Relaxed surfaces of BiScO4 (I41md)

Miller indices refer to the conventional cell with roughly a = 6.8 Å, c = 6.5 Å. A slab's termination, or an adsorbate's site, needn't be the most stable one. Unless it was free, the lattice is the bulk crystal's, which may come from another functional.

A (100) slab with H added as an adsorbate (6 Bi, 1 H, 24 O and 6 Sc atoms, net moment 1 μB), relaxed in r2SCAN with the first 12 atoms held:
37
Lattice="6.5857 0 0 0 6.8716 0 0 0 24.4708" pbc="T T F"
O 1.555 6.867 6.177
O 4.907 6.868 6.323
Sc 3.15 0.003 7.359
Bi 6.576 0.003 7.444
O 3.203 2.143 7.36
O 6.526 2.186 7.396
O 3.203 4.734 7.385
O 6.527 4.69 7.398
Bi 1.61 3.437 7.612
Sc 4.825 3.441 7.658
O 1.515 0.007 8.877
O 4.867 0.007 8.907
O 4.828 3.452 9.622
O 1.57 3.443 9.675
Sc 1.495 0.012 10.96
Bi 4.92 0.022 10.974
O 3.209 1.358 10.969
O 6.496 1.386 10.992
Sc 6.476 3.448 11.024
Bi 3.239 3.452 11.001
O 3.205 5.547 11.002
O 6.486 5.513 11.025
O 4.838 3.401 12.3
O 1.601 3.431 12.352
O 4.851 0.046 13.103
O 1.556 0.071 13.054
Sc 4.821 3.455 14.265
Bi 6.554 0.03 14.415
O 6.417 4.787 14.42
Sc 3.09 0.014 14.525
Bi 1.639 3.473 14.488
O 3.311 4.809 14.527
O 3.306 2.1 14.623
O 6.395 2.136 14.62
O 1.487 6.818 15.74
O 4.887 6.806 15.806
H 5.029 0.63 16.459

A (100) slab with H added as an adsorbate (6 Bi, 1 H, 24 O and 6 Sc atoms, net moment 1 μB), relaxed in r2SCAN with the first 12 atoms held:
37
Lattice="6.5857 0 0 0 6.8716 0 0 0 24.4708" pbc="T T F"
O 1.555 6.867 6.177
O 4.907 6.868 6.323
Sc 3.15 0.003 7.359
Bi 6.576 0.003 7.444
O 3.203 2.143 7.36
O 6.526 2.186 7.396
O 3.203 4.734 7.385
O 6.527 4.69 7.398
Bi 1.61 3.437 7.612
Sc 4.825 3.441 7.658
O 1.515 0.007 8.877
O 4.867 0.007 8.907
O 4.834 3.461 9.626
O 1.569 3.437 9.67
Sc 1.484 0.034 10.972
Bi 4.92 0.011 10.973
O 3.212 1.369 10.961
O 6.485 1.394 10.973
Sc 6.47 3.446 11.013
Bi 3.243 3.455 10.989
O 3.176 5.539 11.009
O 6.511 5.504 11.01
O 1.604 3.367 12.329
O 4.823 3.437 12.343
O 4.859 6.832 13.048
O 1.535 0.175 13.091
Sc 4.913 3.735 14.285
Bi 1.585 3.334 14.438
O 0.044 4.784 14.448
Bi 6.565 0.076 14.515
O 3.184 4.725 14.54
Sc 3.172 6.772 14.513
O 6.298 2.203 14.598
O 3.62 2.068 14.927
O 4.91 6.574 15.635
O 1.599 0.182 15.742
H 3.611 1.958 15.891

A (100) slab with H added as an adsorbate (6 Bi, 1 H, 24 O and 6 Sc atoms, net moment 1 μB), relaxed in r2SCAN with the first 12 atoms held:
37
Lattice="6.5857 0 0 0 6.8716 0 0 0 24.4708" pbc="T T F"
O 1.555 6.867 6.177
O 4.907 6.868 6.323
Sc 3.15 0.003 7.359
Bi 6.576 0.003 7.444
O 3.203 2.143 7.36
O 6.526 2.186 7.396
O 3.203 4.734 7.385
O 6.527 4.69 7.398
Bi 1.61 3.437 7.612
Sc 4.825 3.441 7.658
O 1.515 0.007 8.877
O 4.867 0.007 8.907
O 4.842 3.393 9.629
O 1.577 3.417 9.668
Bi 4.911 0.011 10.969
O 3.172 1.343 11.024
O 6.523 1.356 11.05
Bi 3.261 3.437 10.999
Sc 6.46 3.42 11.044
O 3.219 5.537 10.957
O 6.454 5.481 10.964
Sc 1.483 6.812 10.954
O 1.598 3.607 12.254
O 4.813 3.418 12.388
O 4.854 0.029 13.063
O 1.488 6.634 13.113
O 0.047 2.392 14.231
Bi 1.631 3.822 14.344
Bi 6.534 0.279 14.435
O 2.946 2.207 14.383
Sc 4.725 3.126 14.409
Sc 3.139 0.14 14.59
O 3.492 4.848 14.78
O 6.003 4.924 15.058
O 4.877 0.925 15.479
O 1.47 0.006 15.753
H 6.058 5.063 16.016

A (100) slab with H added as an adsorbate (6 Bi, 1 H, 24 O and 6 Sc atoms, net moment 1 μB), relaxed in r2SCAN with the first 12 atoms held:
37
Lattice="6.5857 0 0 0 6.8716 0 0 0 24.4708" pbc="T T F"
O 1.555 6.867 6.177
O 4.907 6.868 6.323
Sc 3.15 0.003 7.359
Bi 6.576 0.003 7.444
O 3.203 2.143 7.36
O 6.526 2.186 7.396
O 3.203 4.734 7.385
O 6.527 4.69 7.398
Bi 1.61 3.437 7.612
Sc 4.825 3.441 7.658
O 1.515 0.007 8.877
O 4.867 0.007 8.907
O 4.827 3.444 9.622
O 1.568 3.442 9.674
Sc 1.497 0.004 10.961
Bi 4.918 0.016 10.978
O 3.209 1.352 10.977
O 6.494 1.379 11.014
Bi 3.239 3.449 10.999
Sc 6.472 3.446 11.027
O 3.207 5.544 10.999
O 6.485 5.508 11.021
O 1.599 3.429 12.339
O 4.834 3.417 12.302
O 1.567 0.024 13.058
O 4.847 0.017 13.116
Sc 4.812 3.433 14.27
Bi 6.558 0.014 14.406
Bi 1.629 3.446 14.478
O 6.417 4.767 14.451
Sc 3.09 6.863 14.546
O 3.287 2.078 14.569
O 6.404 2.121 14.563
O 3.3 4.784 14.568
O 1.474 6.816 15.756
O 4.879 6.837 15.779
H 5.134 0.054 16.7

A (100) slab with H added as an adsorbate (6 Bi, 1 H, 24 O and 6 Sc atoms, net moment 1 μB), relaxed in r2SCAN with the first 12 atoms held:
37
Lattice="6.5857 0 0 0 6.8716 0 0 0 24.4708" pbc="T T F"
O 1.555 6.867 6.177
O 4.907 6.868 6.323
Sc 3.15 0.003 7.359
Bi 6.576 0.003 7.444
O 3.203 2.143 7.36
O 6.526 2.186 7.396
O 3.203 4.734 7.385
O 6.527 4.69 7.398
Bi 1.61 3.437 7.612
Sc 4.825 3.441 7.658
O 1.515 0.007 8.877
O 4.867 0.007 8.907
O 4.833 3.432 9.625
O 1.572 3.425 9.67
Sc 1.486 0.004 10.975
O 3.194 1.341 10.993
O 6.49 1.366 11.026
Bi 3.245 3.436 11.001
Sc 6.478 3.435 11.028
O 3.185 5.529 10.971
O 6.502 5.502 11.007
Bi 4.908 6.865 10.957
O 1.608 3.436 12.333
O 4.843 3.458 12.316
O 4.824 6.826 13.031
O 1.545 0.005 13.174
Sc 4.858 3.451 14.297
Bi 6.494 6.863 14.416
O 6.452 2.105 14.496
Bi 1.673 3.398 14.462
Sc 3.272 6.855 14.543
O 3.359 2.067 14.571
O 6.496 4.747 14.565
O 3.316 4.776 14.62
O 4.957 6.846 15.706
O 1.565 0.064 15.854
H 1.36 6.647 16.746

A (100) slab with H added as an adsorbate (6 Bi, 1 H, 24 O and 6 Sc atoms), relaxed in r2SCAN with the first 12 atoms held:
37
Lattice="6.5857 0 0 0 6.8716 0 0 0 24.4708" pbc="T T F"
O 1.555 6.867 6.177
O 4.907 6.868 6.323
Sc 3.15 0.003 7.359
Bi 6.576 0.003 7.444
O 3.203 2.143 7.36
O 6.526 2.186 7.396
O 3.203 4.734 7.385
O 6.527 4.69 7.398
Bi 1.61 3.437 7.612
Sc 4.825 3.441 7.658
O 1.515 0.007 8.877
O 4.867 0.007 8.907
O 4.827 3.448 9.623
O 1.569 3.438 9.674
Sc 1.494 0.017 10.962
Bi 4.918 0.004 10.976
O 3.21 1.347 10.98
O 6.484 1.381 11.003
Bi 3.239 3.442 11.001
Sc 6.469 3.442 11.02
O 3.2 5.537 11.002
O 6.496 5.507 11.02
O 1.596 3.419 12.346
O 4.835 3.436 12.306
O 4.847 0.002 13.103
O 1.547 0.077 13.061
Sc 4.813 3.505 14.279
Bi 6.541 0.022 14.421
Sc 3.085 0.029 14.538
Bi 1.627 3.428 14.474
O 3.262 4.811 14.547
O 6.432 4.778 14.5
O 6.355 2.142 14.596
O 3.338 2.12 14.651
O 1.48 0.057 15.743
O 4.869 6.807 15.823
H 4.986 0.65 16.46

A (100) slab (6 Bi, 24 O and 6 Sc atoms), relaxed in r2SCAN with the first 12 atoms held:
36
Lattice="6.5857 0 0 0 6.8716 0 0 0 24.4708" pbc="T T F"
O 1.555 6.867 6.177
O 4.907 6.868 6.323
Sc 3.15 0.003 7.359
Bi 6.576 0.003 7.444
O 3.203 2.143 7.36
O 6.526 2.186 7.396
O 3.203 4.734 7.385
O 6.527 4.69 7.398
Bi 1.61 3.437 7.612
Sc 4.825 3.441 7.658
O 1.515 0.007 8.877
O 4.867 0.007 8.907
O 4.833 3.436 9.62
O 1.574 3.431 9.668
Sc 1.481 0.005 10.983
Bi 4.923 0 10.983
O 3.192 1.361 10.985
O 6.495 1.385 10.986
Bi 3.249 3.438 10.983
Sc 6.461 3.438 10.983
O 3.188 5.515 10.979
O 6.5 5.49 10.979
O 1.574 3.433 12.299
O 4.832 3.444 12.346
O 1.516 0.008 13.089
O 4.866 6.86 13.058
Sc 4.83 3.461 14.308
Bi 1.615 3.424 14.354
Bi 6.579 0.002 14.523
Sc 3.152 0 14.608
O 3.218 2.141 14.596
O 6.52 2.184 14.565
O 3.197 4.732 14.591
O 6.541 4.688 14.571
O 4.909 6.851 15.642
O 1.557 0.015 15.789
